Relaxed point defects in Hg3ZnSe4 (I-42m)

Each is one defect in a periodic cell, named by the atoms that it adds and removes. Nearby atoms may have rearranged, and its site needn't be the most stable one. Unless it was free, the lattice is the bulk crystal's, which may come from another functional.

One interstitial F atom (FHg24Se32Zn8), relaxed in r2SCAN with the lattice free:
65
Lattice="-12.1068 -0.0187 0.0086 6.0355 -6.0355 12.0761 24.1964 0.0546 24.1523" pbc="T T T"
Se -7.502 -1.427 4.668
Se -1.404 -1.441 4.657
Hg -3.051 -3.021 6.07
Se -4.651 -1.421 7.506
Se 1.4 -1.423 7.489
Hg -6.097 -3.066 9.051
Hg -0.013 -3.032 9.094
Hg 3.061 -0.052 9.077
Se -4.463 -4.429 10.672
Se 1.586 -4.391 10.701
Se -1.643 -1.609 10.672
Se 4.479 -1.608 10.697
Hg 6.101 -6.026 12.136
Zn 3.005 -2.987 12.102
Zn 9.038 -2.984 12.096
Hg 12.079 -0.047 12.136
Se -1.636 -4.436 13.509
Se 4.429 -4.437 13.529
Se 7.624 -1.571 13.536
Se 1.609 -1.605 13.586
Hg 9.081 -6.015 15.107
Hg 6.027 -3.017 15.125
Hg 12.068 -3.027 15.107
Hg 3.046 -6.009 15.186
Se 1.39 -4.606 16.744
Se 7.455 -4.617 16.71
Se 4.6 -1.38 16.684
Se 10.67 -1.402 16.71
Zn 6.028 -6.026 18.144
Zn 12.073 -6.019 18.146
Hg 15.12 -2.963 18.128
Zn 12.079 0.025 18.144
Zn 18.139 0.04 18.108
Hg 9.026 -2.973 18.151
Se 7.434 -1.381 19.537
Se 4.622 -4.582 19.558
Se 10.651 -4.598 19.567
Se 13.511 -1.383 19.565
Hg 3.029 -6.011 21.128
Hg 12.141 -3.044 21.153
Hg 18.166 -2.967 21.223
Hg 15.12 0.03 21.17
Hg 21.145 0.012 21.223
Se 7.598 -4.575 22.733
Se 10.629 -1.545 22.733
F 19.677 -1.498 22.71
Se 13.696 -4.462 22.773
Se 16.479 -1.568 22.777
Zn 20.823 -2.644 23.844
Zn 15.075 -2.987 24.179
Hg 18.197 -0.018 24.209
Hg 12.012 -5.958 24.277
Se 10.35 -4.296 25.481
Se 16.526 -4.411 25.606
Se 13.693 -1.592 25.662
Se 19.725 -1.547 25.779
Hg 9.12 -5.929 27.131
Hg 11.982 -3.067 27.131
Hg 15.106 -6.009 27.201
Hg 18.097 -3.028 27.262
Se 13.468 -4.583 28.76
Se 19.565 -4.614 28.809
Hg 27.177 -2.977 30.204
Se 16.671 -4.604 31.634
Se 22.76 -4.581 31.644
